Relaxed structures from a DFT study of these cases:
- tetrakis(dimethylamido)hafnium adsorbed on a full inhibitor layer of 1,2-ethanedithiol (bound by ethanedithiol → C2H4* + 2 S* + H2; 2.0 per nm²) on bare W(110)
- the reaction Hf(NMe2)4 → C8H23HfN4* + H* (by C-H scission; Hf(NMe2)4 = tetrakis(dimethylamido)hafnium) at a full inhibitor layer of 1,2-ethanedithiol (bound by ethanedithiol → C2H4* + 2 S* + H2; 2.0 per nm²) on bare W(110)
- tetrakis(dimethylamido)hafnium adsorbed on a full inhibitor layer of 1,2-ethanedithiol (bound by ethanedithiol → C2H4* + 2 S* + H2; 2.0 per nm²), less one molecule per cell, on bare W(110)
- the reaction Hf(NMe2)4 → C8H23HfN4* + H* (by C-H scission; Hf(NMe2)4 = tetrakis(dimethylamido)hafnium) at a full inhibitor layer of 1,2-ethanedithiol (bound by ethanedithiol → C2H4* + 2 S* + H2; 2.0 per nm²), less one molecule per cell, on bare W(110)

They can include metastable forms and reference structures, such as a clean host or a free molecule. Learned potentials proposed many of the starting structures, and made any amorphous part.

A slab (C14H36HfN4S6W84), relaxed in r2SCAN+rVV10 with the first 42 atoms held:
145
Lattice="12.9382 0 0 -5.9863 11.47 0 0 0 27.5" pbc="T T F"
W 3.862 0.273 6
W 11.586 0.819 6
W 6.373 1.365 6
W 1.159 1.912 6
W 8.883 2.458 6
W 3.669 3.004 6
W -1.545 3.55 6
W 6.179 4.096 6
W 0.965 4.643 6
W 8.69 5.189 6
W 3.476 5.735 6
W -1.738 6.281 6
W 5.986 6.827 6
W 0.772 7.374 6
W 8.497 7.92 6
W 3.283 8.466 6
W -1.931 9.012 6
W 5.793 9.558 6
W 0.579 10.104 6
W -4.635 10.651 6
W 3.09 11.197 6
W 0 0 8.235
W 7.724 0.546 8.235
W 2.51 1.092 8.235
W 10.235 1.639 8.235
W 5.021 2.185 8.235
W -0.193 2.731 8.235
W 7.531 3.277 8.235
W 2.317 3.823 8.235
W 10.042 4.37 8.235
W 4.828 4.916 8.235
W -0.386 5.462 8.235
W 7.338 6.008 8.235
W 2.124 6.554 8.235
W -3.09 7.101 8.235
W 4.635 7.647 8.235
W -0.579 8.193 8.235
W 7.145 8.739 8.235
W 1.931 9.285 8.235
W -3.283 9.832 8.235
W 4.441 10.378 8.235
W -0.772 10.924 8.235
W 11.615 0.815 10.431
W 1.13 1.91 10.429
W 5.999 6.819 10.449
W 3.282 8.464 10.439
W 0.584 10.118 10.45
W 3.839 0.277 10.451
W 6.369 1.372 10.515
W 8.893 2.462 10.466
W 3.662 3.021 10.485
W -1.553 3.55 10.476
W 6.159 4.099 10.488
W 0.958 4.633 10.473
W 8.72 5.172 10.459
W 3.479 5.759 10.467
W -1.738 6.269 10.471
W 0.783 7.398 10.466
W 8.493 7.919 10.494
W -1.931 9.016 10.512
W 5.803 9.548 10.498
W -4.623 10.644 10.494
W 3.076 11.181 10.471
W 2.412 1.152 12.597
W 10.253 1.598 12.553
W 2.33 3.855 12.633
W -0.353 5.451 12.576
W 7.427 5.998 12.597
W 4.468 10.401 12.626
W 7.773 0.564 12.712
W 4.939 2.12 12.698
W 7.458 3.309 12.72
W 4.859 4.914 12.727
W 2.095 6.53 12.658
W -3.054 7.126 12.748
W 4.587 7.667 12.662
W -0.603 8.142 12.655
W 7.089 8.727 12.681
W 1.943 9.287 12.717
W -3.218 9.851 12.68
W -0.696 10.889 12.68
W -0.216 2.717 12.786
W 10.015 4.329 12.763
W 6.896 11.428 12.753
C -1.115 4.243 14.344
S 3.761 0.325 14.356
S 8.974 2.399 14.381
S 6.117 6.853 14.365
S 2.949 7.903 14.447
S 5.752 3.469 14.489
S 0.905 10.597 14.472
C -1.896 7.61 14.64
C -3.185 8.323 14.637
C 5.68 10.937 14.615
H 2.474 3.831 14.745
H -2.186 4.456 14.694
H -0.519 5.134 14.69
C 7.002 10.286 14.663
H -1.016 8.28 14.806
H -3.102 9.413 14.837
H 4.833 10.223 14.767
C -0.579 2.97 14.914
H 6.969 9.201 14.882
H 11.509 0.344 15.234
H -1.807 6.751 15.3
H -3.988 7.925 15.256
H -5.159 10.738 15.28
H 11.619 2.37 15.437
H 0.319 3.099 15.507
H 3.435 5.096 15.594
C 2.738 4.282 15.794
H 1.773 4.699 16.124
H 1.943 1.706 16.203
H 7.965 4.182 16.317
H 7.862 5.938 16.3
N 3.265 3.3 16.644
H 8.039 0.641 16.831
C 7.704 5.049 16.931
H -0.178 10.962 16.97
C 2.279 2.322 17.052
Hf 5.217 3.252 17.436
N 6.34 4.966 17.402
N 6.226 1.497 17.506
H 8.185 2.265 17.52
H 1.39 2.808 17.484
H 6.025 7.052 17.481
H 4.434 0.398 17.604
C 7.657 1.312 17.614
C 5.513 0.252 17.706
H 2.69 1.659 17.815
H 8.424 5.108 17.764
C 5.958 6.16 18.124
H 4.927 6.091 18.481
H 7.928 0.872 18.586
H -0.282 11.308 18.708
H 2.952 4.578 18.964
H 6.601 6.335 19
N 4.514 3.225 19.354
C 3.411 4.049 19.803
H 5.926 1.881 20.129
H 2.626 3.442 20.281
C 5.09 2.497 20.464
H 3.732 4.799 20.542
H 4.348 1.836 20.939
H 5.461 3.175 21.247

A slab (C14H36HfN4S6W84), relaxed in r2SCAN+rVV10 with the first 42 atoms held:
145
Lattice="12.9382 0 0 -5.9863 11.47 0 0 0 27.5" pbc="T T F"
W 3.862 0.273 6
W 11.586 0.819 6
W 6.373 1.365 6
W 1.159 1.912 6
W 8.883 2.458 6
W 3.669 3.004 6
W -1.545 3.55 6
W 6.179 4.096 6
W 0.965 4.643 6
W 8.69 5.189 6
W 3.476 5.735 6
W -1.738 6.281 6
W 5.986 6.827 6
W 0.772 7.374 6
W 8.497 7.92 6
W 3.283 8.466 6
W -1.931 9.012 6
W 5.793 9.558 6
W 0.579 10.104 6
W -4.635 10.651 6
W 3.09 11.197 6
W 0 0 8.235
W 7.724 0.546 8.235
W 2.51 1.092 8.235
W 10.235 1.639 8.235
W 5.021 2.185 8.235
W -0.193 2.731 8.235
W 7.531 3.277 8.235
W 2.317 3.823 8.235
W 10.042 4.37 8.235
W 4.828 4.916 8.235
W -0.386 5.462 8.235
W 7.338 6.008 8.235
W 2.124 6.554 8.235
W -3.09 7.101 8.235
W 4.635 7.647 8.235
W -0.579 8.193 8.235
W 7.145 8.739 8.235
W 1.931 9.285 8.235
W -3.283 9.832 8.235
W 4.441 10.378 8.235
W -0.772 10.924 8.235
W 11.604 0.819 10.435
W 1.127 1.905 10.433
W 3.282 8.465 10.441
W 0.583 10.119 10.448
W 3.836 0.277 10.451
W 6.372 1.372 10.517
W 8.891 2.452 10.464
W 3.673 3.024 10.48
W -1.552 3.549 10.465
W 6.158 4.095 10.495
W 0.96 4.637 10.474
W 8.722 5.174 10.462
W 3.477 5.755 10.469
W -1.732 6.282 10.458
W 5.999 6.821 10.455
W 0.779 7.39 10.471
W 8.491 7.919 10.489
W -1.933 9.018 10.512
W 5.801 9.55 10.497
W -4.626 10.636 10.483
W 3.079 11.189 10.477
W 2.448 1.108 12.56
W 10.267 1.631 12.589
W 2.314 3.872 12.633
W 9.988 4.378 12.642
W -0.375 5.42 12.623
W 7.413 6.01 12.593
W 4.468 10.417 12.631
W 7.767 0.562 12.713
W 4.958 2.124 12.701
W -0.153 2.744 12.72
W 7.461 3.302 12.736
W 2.093 6.516 12.662
W 4.584 7.68 12.666
W -0.597 8.139 12.65
W 7.088 8.734 12.689
W 1.945 9.293 12.715
W -3.22 9.831 12.684
W -0.693 10.892 12.688
W 6.902 11.426 12.741
W 4.819 4.907 12.753
W -3.052 7.126 12.759
S 3.747 0.312 14.365
S 9.133 2.676 14.397
S 6.134 6.875 14.368
S 2.936 7.904 14.443
S 5.769 3.498 14.492
S 0.911 10.597 14.474
C 1.023 3.269 14.572
C -0.239 4.029 14.575
C -1.844 7.607 14.638
C 5.687 10.978 14.621
H 1.927 3.945 14.684
H -0.043 5.139 14.682
C -3.142 8.309 14.654
C 7.002 10.312 14.666
H -0.973 8.291 14.796
H 4.833 10.272 14.775
H 6.956 9.229 14.892
H -3.063 9.395 14.866
H 11.521 0.39 15.238
H 1.137 2.429 15.254
H -1.032 3.73 15.258
H -1.734 6.741 15.284
H -3.937 7.898 15.272
H -5.148 10.758 15.272
H 9.189 5.305 15.846
H 3.553 5.433 15.824
H 5.758 0.856 16.369
H 7.945 6.356 16.535
H 7.292 1.695 16.608
H 3.598 3.878 16.671
C 3.625 4.962 16.819
C 8.74 5.652 16.795
H 4.848 7.375 16.898
C 6.44 1.255 17.134
H 9.759 3.18 17.173
H 9.521 6.203 17.346
H 2.726 5.261 17.381
N 4.835 5.343 17.506
N 8.204 4.565 17.568
H 6.806 0.396 17.718
C 4.874 6.759 17.809
H 3.895 1.278 17.956
N 5.779 2.233 17.964
C 9.228 3.644 18.018
Hf 6.321 4.171 18.249
H 5.791 7.011 18.356
H 4.023 7.065 18.437
H 8.788 2.826 18.605
C 4.646 1.666 18.662
H 9.977 4.139 18.655
H 4.941 0.832 19.318
H 4.155 2.418 19.289
N 6.271 4.585 20.25
H 4.184 4.828 20.275
H 8.341 4.478 20.592
C 5.033 4.814 20.964
C 7.41 4.639 21.14
H 5.045 5.781 21.491
H 7.487 5.617 21.641
H 4.842 4.037 21.721
H 7.349 3.876 21.931

A slab (C14H36HfN4S6W84), relaxed in r2SCAN+rVV10 with the first 42 atoms held:
145
Lattice="12.9382 0 0 -5.9863 11.47 0 0 0 27.5" pbc="T T F"
W 3.862 0.273 6
W 11.586 0.819 6
W 6.373 1.365 6
W 1.159 1.912 6
W 8.883 2.458 6
W 3.669 3.004 6
W -1.545 3.55 6
W 6.179 4.096 6
W 0.965 4.643 6
W 8.69 5.189 6
W 3.476 5.735 6
W -1.738 6.281 6
W 5.986 6.827 6
W 0.772 7.374 6
W 8.497 7.92 6
W 3.283 8.466 6
W -1.931 9.012 6
W 5.793 9.558 6
W 0.579 10.104 6
W -4.635 10.651 6
W 3.09 11.197 6
W 0 0 8.235
W 7.724 0.546 8.235
W 2.51 1.092 8.235
W 10.235 1.639 8.235
W 5.021 2.185 8.235
W -0.193 2.731 8.235
W 7.531 3.277 8.235
W 2.317 3.823 8.235
W 10.042 4.37 8.235
W 4.828 4.916 8.235
W -0.386 5.462 8.235
W 7.338 6.008 8.235
W 2.124 6.554 8.235
W -3.09 7.101 8.235
W 4.635 7.647 8.235
W -0.579 8.193 8.235
W 7.145 8.739 8.235
W 1.931 9.285 8.235
W -3.283 9.832 8.235
W 4.441 10.378 8.235
W -0.772 10.924 8.235
W 3.841 0.274 10.448
W 11.615 0.813 10.43
W 1.126 1.907 10.431
W 3.281 8.465 10.439
W 0.582 10.118 10.449
W 6.367 1.374 10.518
W 8.895 2.458 10.468
W 3.662 3.026 10.493
W -1.548 3.547 10.48
W 6.162 4.101 10.482
W 0.965 4.638 10.471
W 8.719 5.172 10.461
W 3.482 5.764 10.467
W -1.739 6.265 10.47
W 5.998 6.817 10.454
W 0.782 7.4 10.465
W 8.494 7.919 10.493
W -1.934 9.016 10.515
W 5.802 9.547 10.498
W -4.621 10.643 10.497
W 3.072 11.18 10.472
W 2.413 1.14 12.603
W 10.257 1.586 12.553
W 2.331 3.873 12.611
W -0.353 5.446 12.577
W 7.411 6.004 12.595
W 4.462 10.393 12.628
W 7.77 0.565 12.711
W 4.949 2.116 12.701
W 7.444 3.328 12.719
W 10.022 4.325 12.745
W 2.098 6.528 12.671
W -3.058 7.117 12.745
W 4.588 7.667 12.665
W -0.605 8.139 12.652
W 7.092 8.727 12.683
W 1.936 9.29 12.718
W -3.219 9.853 12.685
W -0.699 10.893 12.687
W -0.235 2.725 12.82
W 4.828 4.904 12.759
W 6.879 11.414 12.755
H 1.612 2.535 13.735
S 3.731 0.26 14.372
S 8.927 2.33 14.364
C -1.15 4.25 14.365
S 6.129 6.873 14.377
S 2.949 7.927 14.448
S 5.767 3.469 14.509
S 0.902 10.592 14.475
C -1.902 7.602 14.636
C -3.193 8.314 14.633
C 5.671 10.93 14.622
H -2.23 4.492 14.674
H -0.556 5.12 14.747
C 6.997 10.287 14.67
H -1.021 8.271 14.802
H -3.113 9.402 14.837
H 4.828 10.212 14.776
C -0.698 2.941 14.936
H 6.973 9.203 14.891
H 11.497 0.342 15.233
H -3.997 7.916 15.25
H -1.813 6.743 15.297
H -5.162 10.747 15.277
H 11.447 2.387 15.431
H 0.184 3.015 15.563
H 3.881 5.631 15.615
H 2.099 5.1 15.674
C 3.146 4.882 15.891
H 8.3 5.811 15.897
H 2.399 2.109 16.153
H 8.24 4.088 16.226
N 3.511 3.839 16.554
H 5.896 0.065 16.746
C 8.15 5.072 16.698
H 8.284 0.761 16.948
C 2.484 2.877 16.93
H 1.515 3.366 17.054
Hf 5.635 3.622 17.313
N 6.862 5.225 17.345
H 6.839 7.331 17.312
H 4.646 1.137 17.356
H 8.975 5.175 17.42
C 5.672 0.784 17.541
N 6.611 1.892 17.547
C 7.974 1.455 17.741
H 8.657 2.306 17.732
H 2.759 2.402 17.872
C 6.744 6.494 18.021
H 5.665 0.252 18.504
H 5.775 6.585 18.515
H 8.086 0.934 18.703
H 3.707 5.523 18.669
H 7.525 6.618 18.785
N 4.758 3.758 19.156
C 3.828 4.815 19.494
H 2.828 4.418 19.734
H 5.646 2.073 20.031
C 4.924 2.852 20.272
H 4.166 5.385 20.371
H 3.973 2.37 20.553
H 5.285 3.383 21.165

A slab (C14H36HfN4S6W84), relaxed in r2SCAN+rVV10 with the first 42 atoms held:
145
Lattice="12.9382 0 0 -5.9863 11.47 0 0 0 27.5" pbc="T T F"
W 3.862 0.273 6
W 11.586 0.819 6
W 6.373 1.365 6
W 1.159 1.912 6
W 8.883 2.458 6
W 3.669 3.004 6
W -1.545 3.55 6
W 6.179 4.096 6
W 0.965 4.643 6
W 8.69 5.189 6
W 3.476 5.735 6
W -1.738 6.281 6
W 5.986 6.827 6
W 0.772 7.374 6
W 8.497 7.92 6
W 3.283 8.466 6
W -1.931 9.012 6
W 5.793 9.558 6
W 0.579 10.104 6
W -4.635 10.651 6
W 3.09 11.197 6
W 0 0 8.235
W 7.724 0.546 8.235
W 2.51 1.092 8.235
W 10.235 1.639 8.235
W 5.021 2.185 8.235
W -0.193 2.731 8.235
W 7.531 3.277 8.235
W 2.317 3.823 8.235
W 10.042 4.37 8.235
W 4.828 4.916 8.235
W -0.386 5.462 8.235
W 7.338 6.008 8.235
W 2.124 6.554 8.235
W -3.09 7.101 8.235
W 4.635 7.647 8.235
W -0.579 8.193 8.235
W 7.145 8.739 8.235
W 1.931 9.285 8.235
W -3.283 9.832 8.235
W 4.441 10.378 8.235
W -0.772 10.924 8.235
W 3.84 0.274 10.447
W 11.615 0.814 10.43
W 1.126 1.907 10.431
W 3.282 8.464 10.439
W 0.582 10.117 10.448
W 6.367 1.374 10.517
W 8.895 2.458 10.467
W 3.661 3.026 10.493
W -1.548 3.548 10.478
W 6.162 4.101 10.481
W 0.965 4.638 10.471
W 8.718 5.172 10.461
W 3.482 5.765 10.467
W -1.739 6.265 10.47
W 5.999 6.817 10.454
W 0.782 7.4 10.465
W 8.494 7.919 10.493
W -1.934 9.016 10.515
W 5.803 9.547 10.498
W -4.621 10.643 10.497
W 3.073 11.179 10.472
W 2.413 1.139 12.603
W 10.257 1.586 12.553
W 2.331 3.874 12.61
W -0.353 5.447 12.577
W 7.412 6.004 12.596
W 4.462 10.392 12.627
W 7.769 0.564 12.71
W 4.95 2.115 12.699
W 7.444 3.327 12.717
W 10.022 4.326 12.743
W 2.097 6.527 12.671
W -3.058 7.118 12.747
W 4.591 7.665 12.664
W -0.606 8.14 12.653
W 7.092 8.728 12.685
W 1.936 9.291 12.714
W -3.221 9.855 12.685
W -0.701 10.896 12.685
W -0.234 2.724 12.82
W 4.827 4.904 12.758
W 6.879 11.414 12.756
H 1.612 2.535 13.736
S 3.736 0.27 14.374
S 8.919 2.314 14.364
C -1.153 4.249 14.364
S 6.131 6.872 14.379
S 2.953 7.933 14.446
S 5.768 3.47 14.508
S 0.899 10.586 14.473
C -1.905 7.603 14.637
C -3.193 8.319 14.633
C 5.672 10.933 14.622
H -2.234 4.49 14.672
H -0.561 5.12 14.747
C 6.997 10.288 14.67
H -1.022 8.269 14.803
H -3.11 9.407 14.837
H 4.828 10.216 14.776
C -0.7 2.941 14.935
H 6.97 9.204 14.892
H 11.498 0.345 15.234
H -3.999 7.924 15.249
H -1.817 6.744 15.299
H -5.162 10.746 15.277
H 11.446 2.385 15.428
H 0.181 3.016 15.566
H 3.876 5.638 15.613
H 2.095 5.103 15.681
C 3.144 4.887 15.892
H 8.318 5.877 15.946
H 2.426 2.092 16.165
H 8.258 4.135 16.16
N 3.514 3.841 16.546
C 8.171 5.085 16.695
H 5.899 0.021 16.789
C 2.493 2.875 16.928
H 8.287 0.731 16.96
H 1.518 3.356 17.032
Hf 5.645 3.607 17.299
H 4.649 1.099 17.399
H 9.001 5.142 17.418
N 6.888 5.197 17.358
H 6.825 7.304 17.396
N 6.612 1.87 17.539
C 5.68 0.756 17.571
C 7.98 1.449 17.733
H 8.655 2.305 17.689
H 2.766 2.421 17.881
C 6.762 6.443 18.079
H 5.692 0.245 18.545
H 5.805 6.497 18.6
H 8.106 0.962 18.711
H 3.647 5.473 18.659
H 7.56 6.555 18.828
N 4.757 3.742 19.138
C 3.806 4.777 19.485
H 2.824 4.355 19.756
H 5.715 2.1 20.026
C 4.967 2.855 20.264
H 4.151 5.364 20.349
H 4.037 2.341 20.558
H 5.316 3.41 21.147

A slab (C12H32HfN4S4W84), relaxed in r2SCAN+rVV10 with the first 42 atoms held:
137
Lattice="12.9382 0 0 -5.9863 11.47 0 0 0 27.5" pbc="T T F"
W 3.862 0.273 6
W 11.586 0.819 6
W 6.373 1.365 6
W 1.159 1.912 6
W 8.883 2.458 6
W 3.669 3.004 6
W -1.545 3.55 6
W 6.179 4.096 6
W 0.965 4.643 6
W 8.69 5.189 6
W 3.476 5.735 6
W -1.738 6.281 6
W 5.986 6.827 6
W 0.772 7.374 6
W 8.497 7.92 6
W 3.283 8.466 6
W -1.931 9.012 6
W 5.793 9.558 6
W 0.579 10.104 6
W -4.635 10.651 6
W 3.09 11.197 6
W 0 0 8.235
W 7.724 0.546 8.235
W 2.51 1.092 8.235
W 10.235 1.639 8.235
W 5.021 2.185 8.235
W -0.193 2.731 8.235
W 7.531 3.277 8.235
W 2.317 3.823 8.235
W 10.042 4.37 8.235
W 4.828 4.916 8.235
W -0.386 5.462 8.235
W 7.338 6.008 8.235
W 2.124 6.554 8.235
W -3.09 7.101 8.235
W 4.635 7.647 8.235
W -0.579 8.193 8.235
W 7.145 8.739 8.235
W 1.931 9.285 8.235
W -3.283 9.832 8.235
W 4.441 10.378 8.235
W -0.772 10.924 8.235
W 1.154 1.912 10.45
W 0.569 10.104 10.433
W 3.855 0.271 10.497
W 11.604 0.82 10.454
W 6.373 1.36 10.498
W 8.875 2.448 10.477
W 3.672 2.995 10.474
W -1.555 3.538 10.475
W 6.165 4.099 10.459
W 0.956 4.63 10.481
W 8.705 5.182 10.474
W 3.476 5.737 10.483
W -1.738 6.278 10.462
W 5.994 6.816 10.467
W 0.77 7.371 10.465
W 8.489 7.912 10.484
W 3.27 8.468 10.475
W -1.938 9.003 10.492
W 5.776 9.532 10.481
W -4.637 10.655 10.457
W 3.086 11.199 10.487
W 2.458 1.041 12.647
W 2.327 3.848 12.634
W 10.016 4.389 12.628
W 4.793 4.866 12.647
W -0.38 5.398 12.618
W 7.331 5.99 12.639
W 7.136 8.778 12.634
W 1.898 9.291 12.637
W 4.462 10.437 12.648
W 6.945 11.448 12.601
W 7.707 0.525 12.693
W 10.269 1.597 12.652
W 5.035 2.201 12.688
W -0.151 2.715 12.742
W 7.475 3.286 12.666
W 2.093 6.502 12.663
W -3.062 7.099 12.743
W 4.595 7.6 12.707
W -0.576 8.202 12.655
W -3.311 9.778 12.676
W -0.726 10.872 12.66
S 4.116 0.698 14.383
S 9.135 2.847 14.375
S 6.36 7.273 14.414
S 3.54 9.057 14.381
C 1.049 3.265 14.579
C -0.227 4.003 14.58
C -1.858 7.619 14.593
C -3.128 8.367 14.623
H 1.951 3.942 14.688
H -0.066 5.119 14.671
H -0.962 8.304 14.708
H -2.99 9.464 14.801
H 2.111 6.441 14.869
H 1.452 11.442 14.857
H 1.166 2.429 15.264
H -1.011 3.697 15.269
H -1.742 6.778 15.272
H -3.922 8.012 15.276
H 6.477 10.459 15.691
H 8.883 0.44 15.814
H 1.074 7.525 15.843
C 7.85 0.115 15.931
C 1.803 6.717 15.944
H 4.215 5.594 15.96
H 4.997 11.377 15.957
H -0.248 9.928 16.188
H 7.25 0.946 16.328
H 1.302 5.806 16.307
C 5.773 10.803 16.472
N 2.925 7.081 16.717
N 1.752 10.397 16.69
C 3.837 5.979 16.922
H 12.308 0.024 17.13
C 0.389 10.096 17.072
Hf 3.281 9.067 17.19
N 5.217 9.697 17.215
H 6.976 8.52 17.259
H 3.346 5.142 17.441
H 4.697 6.292 17.515
H -0.064 10.917 17.646
H 0.351 9.196 17.695
C 6.242 8.975 17.941
H 5.8 8.178 18.545
H 6.79 9.641 18.623
H 1.732 7.156 19.109
N 3.01 8.817 19.204
H 4.261 10.431 19.703
C 2.149 7.846 19.844
C 3.599 9.709 20.184
H 1.314 8.328 20.376
H 2.7 7.251 20.59
H 2.83 10.271 20.736
H 4.188 9.153 20.929

A slab (C12H32HfN4S4W84), relaxed in r2SCAN+rVV10 with the first 42 atoms held:
137
Lattice="12.9382 0 0 -5.9863 11.47 0 0 0 27.5" pbc="T T F"
W 3.862 0.273 6
W 11.586 0.819 6
W 6.373 1.365 6
W 1.159 1.912 6
W 8.883 2.458 6
W 3.669 3.004 6
W -1.545 3.55 6
W 6.179 4.096 6
W 0.965 4.643 6
W 8.69 5.189 6
W 3.476 5.735 6
W -1.738 6.281 6
W 5.986 6.827 6
W 0.772 7.374 6
W 8.497 7.92 6
W 3.283 8.466 6
W -1.931 9.012 6
W 5.793 9.558 6
W 0.579 10.104 6
W -4.635 10.651 6
W 3.09 11.197 6
W 0 0 8.235
W 7.724 0.546 8.235
W 2.51 1.092 8.235
W 10.235 1.639 8.235
W 5.021 2.185 8.235
W -0.193 2.731 8.235
W 7.531 3.277 8.235
W 2.317 3.823 8.235
W 10.042 4.37 8.235
W 4.828 4.916 8.235
W -0.386 5.462 8.235
W 7.338 6.008 8.235
W 2.124 6.554 8.235
W -3.09 7.101 8.235
W 4.635 7.647 8.235
W -0.579 8.193 8.235
W 7.145 8.739 8.235
W 1.931 9.285 8.235
W -3.283 9.832 8.235
W 4.441 10.378 8.235
W -0.772 10.924 8.235
W 0.566 10.103 10.432
W 3.851 0.27 10.497
W 11.6 0.821 10.461
W 6.373 1.361 10.494
W 1.154 1.913 10.453
W 8.877 2.451 10.485
W 3.672 2.999 10.475
W -1.554 3.537 10.476
W 6.171 4.099 10.459
W 0.96 4.634 10.485
W 8.71 5.191 10.469
W 3.476 5.743 10.485
W -1.734 6.285 10.462
W 5.989 6.807 10.461
W 0.773 7.373 10.467
W 8.489 7.917 10.478
W 3.275 8.473 10.468
W -1.936 9.005 10.49
W 5.783 9.536 10.483
W -4.638 10.655 10.46
W 3.088 11.198 10.487
W 2.465 1.051 12.65
W 2.326 3.861 12.638
W 10.025 4.401 12.624
W -0.371 5.413 12.62
W 7.345 6.012 12.632
W 7.133 8.776 12.606
W 1.886 9.289 12.634
W 6.941 11.455 12.608
W 7.71 0.517 12.677
W 10.271 1.592 12.666
W 5.051 2.216 12.679
W -0.146 2.72 12.743
W 7.497 3.26 12.661
W 4.811 4.877 12.686
W 2.095 6.513 12.656
W 4.619 7.633 12.695
W -0.586 8.202 12.664
W -3.307 9.792 12.67
W 4.462 10.415 12.67
W -0.734 10.865 12.659
W -3.098 7.117 12.752
S 4.143 0.728 14.377
S 9.18 2.916 14.382
S 5.765 6.31 14.427
S 3.521 9.014 14.383
C 1.044 3.269 14.582
C -0.226 4.014 14.579
C -1.889 7.626 14.602
C -3.148 8.394 14.628
H 1.952 3.942 14.687
H -0.055 5.13 14.672
H -0.981 8.296 14.718
H 7.408 0.012 14.815
H -2.995 9.491 14.793
H 2.238 6.386 15.028
H 1.159 2.436 15.272
H -1.015 3.712 15.263
H -1.785 6.785 15.282
H -3.942 8.057 15.291
H 6.65 9.489 15.493
H 1.132 7.609 15.71
H 8.857 0.506 15.755
C 7.824 0.186 15.883
H 11.543 0.281 15.997
C 1.805 6.8 16.001
H -0.244 10.002 16.065
H 7.22 1.025 16.256
H 1.211 5.969 16.412
C 6.387 9.223 16.54
H 6.261 8.139 16.58
H 4.071 5.542 16.727
N 1.724 10.478 16.658
N 2.814 7.238 16.901
N 5.19 9.897 16.963
C 0.349 10.156 16.981
C 5.345 11.336 16.997
Hf 3.288 9.225 17.231
H 7.25 9.499 17.164
H 10.419 0.349 17.372
C 3.557 6.141 17.491
H -0.138 10.96 17.55
H 0.291 9.24 17.576
H 12.148 0.167 17.67
H 2.895 5.468 18.055
H 4.313 6.523 18.183
H 1.439 8.066 19.263
N 3.233 9.165 19.271
H 5.029 10.167 19.68
C 2.12 8.552 19.968
C 4.185 9.723 20.208
H 1.54 9.285 20.549
H 2.467 7.78 20.671
H 3.729 10.498 20.843
H 4.578 8.948 20.884

A slab (C12H32HfN4S4W84), relaxed in r2SCAN+rVV10 with the first 42 atoms held:
137
Lattice="12.9382 0 0 -5.9863 11.47 0 0 0 27.5" pbc="T T F"
W 3.862 0.273 6
W 11.586 0.819 6
W 6.373 1.365 6
W 1.159 1.912 6
W 8.883 2.458 6
W 3.669 3.004 6
W -1.545 3.55 6
W 6.179 4.096 6
W 0.965 4.643 6
W 8.69 5.189 6
W 3.476 5.735 6
W -1.738 6.281 6
W 5.986 6.827 6
W 0.772 7.374 6
W 8.497 7.92 6
W 3.283 8.466 6
W -1.931 9.012 6
W 5.793 9.558 6
W 0.579 10.104 6
W -4.635 10.651 6
W 3.09 11.197 6
W 0 0 8.235
W 7.724 0.546 8.235
W 2.51 1.092 8.235
W 10.235 1.639 8.235
W 5.021 2.185 8.235
W -0.193 2.731 8.235
W 7.531 3.277 8.235
W 2.317 3.823 8.235
W 10.042 4.37 8.235
W 4.828 4.916 8.235
W -0.386 5.462 8.235
W 7.338 6.008 8.235
W 2.124 6.554 8.235
W -3.09 7.101 8.235
W 4.635 7.647 8.235
W -0.579 8.193 8.235
W 7.145 8.739 8.235
W 1.931 9.285 8.235
W -3.283 9.832 8.235
W 4.441 10.378 8.235
W -0.772 10.924 8.235
W 11.608 0.82 10.449
W 1.152 1.913 10.444
W 0.574 10.103 10.436
W 3.857 0.268 10.491
W 6.375 1.36 10.497
W 8.875 2.454 10.465
W 3.671 2.992 10.47
W -1.562 3.54 10.476
W 6.159 4.104 10.455
W 0.951 4.629 10.479
W 8.703 5.182 10.487
W 3.474 5.74 10.482
W -1.74 6.274 10.466
W 5.99 6.82 10.471
W 0.773 7.373 10.472
W 8.493 7.91 10.479
W 3.271 8.47 10.481
W -1.933 9.002 10.497
W 5.777 9.532 10.487
W -4.632 10.653 10.457
W 3.082 11.199 10.486
W 2.459 1.034 12.64
W 10.291 1.597 12.643
W 2.317 3.839 12.622
W 9.999 4.365 12.641
W -0.39 5.392 12.622
W 7.312 5.997 12.642
W 7.148 8.768 12.642
W -5.981 11.465 12.61
W 7.731 0.553 12.657
W 5.033 2.192 12.676
W -0.162 2.709 12.745
W 7.452 3.306 12.66
W 4.774 4.857 12.65
W 2.087 6.494 12.654
W -3.062 7.098 12.744
W 4.576 7.591 12.714
W -0.56 8.197 12.659
W 1.917 9.3 12.674
W -3.284 9.779 12.676
W 4.446 10.43 12.668
W -0.698 10.875 12.669
H 6.149 10.158 13.7
S 4.103 0.675 14.383
S 8.976 2.6 14.371
S 6.349 7.31 14.446
S 3.548 9.075 14.465
C 1.045 3.249 14.577
C -0.221 4.005 14.587
C -1.814 7.592 14.586
C -3.077 8.35 14.621
H 1.957 3.905 14.681
H -0.04 5.116 14.682
H -0.911 8.268 14.712
H 2.219 6.143 14.787
H -2.93 9.444 14.801
H 4.248 4.758 15.229
H 1.159 2.412 15.262
H -1.005 3.705 15.28
H -1.706 6.749 15.264
H -3.864 7.987 15.276
H 10.641 0.087 15.488
C 2.256 6.455 15.886
H 1.803 7.444 15.938
H 7.728 9.395 16.122
H -5.356 11.256 16.083
C 7.106 10.28 16.202
C 4.128 5.077 16.293
H 1.6 5.719 16.375
N 3.587 6.414 16.376
H 7.849 6.79 16.442
N 5.861 10.156 16.449
C 5.065 11.377 16.489
Hf 4.843 8.033 16.737
H 11.659 0.77 16.771
H 3.46 4.333 16.752
H 5.11 5.016 16.762
H 4.232 11.252 17.177
C 7.609 6.601 17.486
H 7.668 5.513 17.64
N 6.296 7.109 17.836
H 1.903 8.104 17.892
H 8.391 7.058 18.113
N 3.814 8.901 18.265
C 2.417 8.738 18.612
H 1.896 9.706 18.643
H 5.552 9.801 19.048
C 6.006 6.734 19.215
H 6.064 5.642 19.334
C 4.489 9.696 19.273
H 4.056 10.704 19.359
H 5.006 7.049 19.509
H 2.306 8.277 19.605
H 6.733 7.174 19.913
H 4.405 9.229 20.265
